Relaxed surfaces of PbMgTeO6 (P-31c)

Miller indices refer to the conventional cell with roughly a = 5.2 Å, c = 9.3 Å. A slab's termination, or an adsorbate's site, needn't be the most stable one. Unless it was free, the lattice is the bulk crystal's, which may come from another functional.

A (10-12) slab with H added as an adsorbate (1 H, 6 Mg, 36 O, 6 Pb and 6 Te atoms, net moment 1 μB), relaxed in r2SCAN with the first 18 atoms held:
55
Lattice="5.1851 0 0 0 12.794 0 0 0 23.3014" pbc="T T F"
O 4.145 3.029 5.845
O 1.66 9.191 6.053
O 0.991 12.147 6.161
O 3.461 5.625 6.401
Te 2.787 3.866 6.733
Mg 0.181 10.381 6.651
O 1.819 2.196 6.765
O 4.259 8.412 6.809
O 1.037 4.588 7.039
Pb 2.515 0.031 7.232
Pb -0.001 6.55 7.331
O 3.535 10.819 7.337
Mg 0.063 2.691 7.502
Te 2.617 9.123 7.617
O 4.347 0.888 8.026
O 1.883 7.324 8.022
O 3.532 3.627 8.446
O 1.048 9.94 8.492
O 1.559 12.675 9.181
O 4.341 6.118 9.259
O 3.418 8.873 9.373
O 0.729 2.441 9.482
Te 5.145 0.687 9.838
Mg 2.612 7.068 9.86
O 4.251 11.794 10.08
O 1.621 5.236 10.176
Pb 2.576 3.308 10.419
Pb 5.159 9.76 10.367
O 3.54 1.425 10.686
O 0.864 7.682 10.678
Te 0.023 5.997 10.964
Mg 2.51 12.411 10.975
O 4.408 4.286 11.358
O 1.731 10.542 11.368
O 0.785 0.556 11.536
O 3.61 6.853 11.589
O 4.112 9.53 12.29
O 1.725 3.117 12.555
O 0.77 5.88 12.755
O 3.15 12.095 12.882
Te 2.524 10.314 13.13
Mg 0.003 4.095 13.282
O 1.613 8.558 13.303
Pb 2.666 6.769 13.48
Pb 5.15 0.147 13.654
O 4.178 2.468 13.877
O 0.958 10.874 14.021
O 3.498 4.904 14.103
Mg 5.095 9.198 14.077
Te 2.543 3.225 14.246
O 4.036 7.678 14.792
O 3.439 9.991 14.76
O 1.112 4.062 15.019
O 2.143 1.61 15.268
H 1.407 1.872 15.843

A (10-12) slab with H added as an adsorbate (1 H, 6 Mg, 36 O, 6 Pb and 6 Te atoms, net moment 1 μB), relaxed in r2SCAN with the first 18 atoms held:
55
Lattice="5.1851 0 0 0 12.794 0 0 0 23.3014" pbc="T T F"
O 4.145 3.029 5.845
O 1.66 9.191 6.053
O 0.991 12.147 6.161
O 3.461 5.625 6.401
Te 2.787 3.866 6.733
Mg 0.181 10.381 6.651
O 1.819 2.196 6.765
O 4.259 8.412 6.809
O 1.037 4.588 7.039
Pb 2.515 0.031 7.232
Pb -0.001 6.55 7.331
O 3.535 10.819 7.337
Mg 0.063 2.691 7.502
Te 2.617 9.123 7.617
O 4.347 0.888 8.026
O 1.883 7.324 8.022
O 3.532 3.627 8.446
O 1.048 9.94 8.492
O 1.547 12.673 9.18
O 4.359 6.132 9.266
O 3.418 8.877 9.377
O 0.724 2.43 9.478
Te 5.13 0.686 9.83
Mg 2.627 7.07 9.874
O 1.615 5.236 10.141
O 4.258 11.792 10.075
Pb 2.571 3.322 10.387
Pb 5.172 9.742 10.393
O 3.528 1.429 10.664
O 0.889 7.677 10.724
Mg 2.507 12.387 10.939
Te 0.034 5.996 10.98
O 4.407 4.273 11.34
O 1.721 10.558 11.421
O 0.785 0.544 11.541
O 3.617 6.813 11.608
O 4.127 9.541 12.301
O 1.666 3.07 12.448
O 0.844 5.786 12.75
O 3.139 12.146 12.823
Mg 5.123 4.024 13.228
Te 2.553 10.332 13.184
O 1.645 8.599 13.423
Pb 5.154 0.041 13.567
Pb 2.681 6.705 13.555
O 4.244 2.217 13.718
Te 2.515 2.852 14.094
O 3.365 4.55 14.15
Mg 5.015 9.076 14.143
O 0.941 10.907 14.074
O 4.239 7.301 14.639
O 3.526 10.225 14.74
O 1.819 1.316 14.802
O 1.03 3.861 14.995
H 0.572 3.217 15.552

A (10-12) slab with H added as an adsorbate (1 H, 6 Mg, 36 O, 6 Pb and 6 Te atoms, net moment 1 μB), relaxed in r2SCAN with the first 18 atoms held:
55
Lattice="5.1851 0 0 0 12.794 0 0 0 23.3014" pbc="T T F"
O 4.145 3.029 5.845
O 1.66 9.191 6.053
O 0.991 12.147 6.161
O 3.461 5.625 6.401
Te 2.787 3.866 6.733
Mg 0.181 10.381 6.651
O 1.819 2.196 6.765
O 4.259 8.412 6.809
O 1.037 4.588 7.039
Pb 2.515 0.031 7.232
Pb -0.001 6.55 7.331
O 3.535 10.819 7.337
Mg 0.063 2.691 7.502
Te 2.617 9.123 7.617
O 4.347 0.888 8.026
O 1.883 7.324 8.022
O 3.532 3.627 8.446
O 1.048 9.94 8.492
O 1.555 12.664 9.184
O 4.356 6.159 9.27
O 3.404 8.885 9.389
O 0.742 2.426 9.468
Te 5.145 0.692 9.831
Mg 2.615 7.074 9.886
O 1.617 5.273 10.15
O 4.265 11.783 10.073
Pb 2.587 3.34 10.41
Pb 5.145 9.75 10.352
O 3.55 1.422 10.658
O 0.867 7.718 10.729
Te 0.033 6.007 10.987
Mg 2.53 12.424 10.952
O 4.429 4.285 11.33
O 1.703 10.552 11.354
O 0.801 0.538 11.542
O 3.616 6.833 11.622
O 4.085 9.523 12.331
O 1.69 3.111 12.389
O 0.81 5.85 12.77
O 3.191 12.061 12.828
Te 2.495 10.321 13.087
Mg 5.162 4.029 13.28
O 1.699 8.596 13.458
Pb 0.042 0.204 13.618
Pb 2.725 6.617 13.582
O 4.187 2.265 13.684
O 0.931 10.895 14.032
Te 2.457 2.909 14.108
O 3.429 4.608 14.066
Mg 5.045 9.055 14.05
O 1.903 1.173 14.552
O 4.113 7.471 14.746
O 3.518 10.241 14.807
O 1.088 3.789 14.946
H 3.016 9.7 15.432

A (10-12) slab with H added as an adsorbate (1 H, 6 Mg, 36 O, 6 Pb and 6 Te atoms, net moment 1 μB), relaxed in r2SCAN with the first 18 atoms held:
55
Lattice="5.1851 0 0 0 12.794 0 0 0 23.3014" pbc="T T F"
O 4.145 3.029 5.845
O 1.66 9.191 6.053
O 0.991 12.147 6.161
O 3.461 5.625 6.401
Te 2.787 3.866 6.733
Mg 0.181 10.381 6.651
O 1.819 2.196 6.765
O 4.259 8.412 6.809
O 1.037 4.588 7.039
Pb 2.515 0.031 7.232
Pb -0.001 6.55 7.331
O 3.535 10.819 7.337
Mg 0.063 2.691 7.502
Te 2.617 9.123 7.617
O 4.347 0.888 8.026
O 1.883 7.324 8.022
O 3.532 3.627 8.446
O 1.048 9.94 8.492
O 1.556 12.663 9.185
O 4.333 6.145 9.257
O 3.42 8.88 9.376
O 0.73 2.423 9.47
Te 5.14 0.68 9.832
Mg 2.601 7.081 9.865
O 4.274 11.776 10.067
O 1.604 5.252 10.157
Pb 2.564 3.309 10.394
Pb 0.001 9.747 10.399
O 3.543 1.412 10.661
O 0.869 7.681 10.73
Mg 2.527 12.382 10.946
Te 0.009 5.989 10.958
O 4.379 4.278 11.309
O 1.789 10.513 11.43
O 0.803 0.537 11.543
O 3.594 6.849 11.592
O 4.178 9.503 12.337
O 1.665 3.146 12.398
O 0.708 5.841 12.758
O 3.236 12.128 12.805
Mg 5.104 4.012 13.232
Te 2.623 10.349 13.2
Pb 2.648 6.643 13.468
O 1.737 8.549 13.531
Pb 0.02 0.157 13.609
O 4.126 2.309 13.772
O 3.398 4.717 14.048
O 0.997 10.934 14.027
Te 2.396 2.954 14.129
Mg 5.114 9.177 14.168
O 1.781 1.249 14.586
O 4.254 7.406 14.727
O 3.572 10.222 14.769
O 1.048 3.915 14.927
H 4.718 6.607 15.005

A (10-12) slab (6 Mg, 36 O, 6 Pb and 6 Te atoms), relaxed in r2SCAN with the first 18 atoms held:
54
Lattice="5.1851 0 0 0 12.794 0 0 0 23.3014" pbc="T T F"
O 4.145 3.029 5.845
O 1.66 9.191 6.053
O 0.991 12.147 6.161
O 3.461 5.625 6.401
Te 2.787 3.866 6.733
Mg 0.181 10.381 6.651
O 1.819 2.196 6.765
O 4.259 8.412 6.809
O 1.037 4.588 7.039
Pb 2.515 0.031 7.232
Pb -0.001 6.55 7.331
O 3.535 10.819 7.337
Mg 0.063 2.691 7.502
Te 2.617 9.123 7.617
O 4.347 0.888 8.026
O 1.883 7.324 8.022
O 3.532 3.627 8.446
O 1.048 9.94 8.492
O 1.561 12.669 9.181
O 4.359 6.143 9.272
O 3.414 8.883 9.379
O 0.742 2.418 9.463
Te 5.141 0.689 9.809
Mg 2.622 7.074 9.883
O 1.612 5.256 10.145
O 4.285 11.788 10.056
Pb 2.585 3.34 10.401
Pb 5.177 9.737 10.399
O 3.557 1.424 10.655
O 0.884 7.686 10.745
Mg 2.547 12.399 10.917
Te 0.027 5.99 10.992
O 4.427 4.26 11.338
O 1.755 10.59 11.42
O 0.809 0.534 11.53
O 3.608 6.803 11.62
O 4.121 9.533 12.306
O 1.636 3.05 12.354
O 0.822 5.791 12.775
O 3.286 12.15 12.777
Te 2.553 10.351 13.182
Mg 5.104 3.988 13.301
Pb 5.169 0.127 13.47
O 1.636 8.654 13.465
Pb 2.655 6.648 13.57
O 4.13 2.091 13.762
O 3.349 4.484 14.034
O 0.912 11.06 13.991
Te 2.381 2.812 14.067
Mg 4.988 9.091 14.146
O 1.704 1.055 14.401
O 4.18 7.326 14.639
O 3.512 10.283 14.745
O 1.023 3.65 14.956
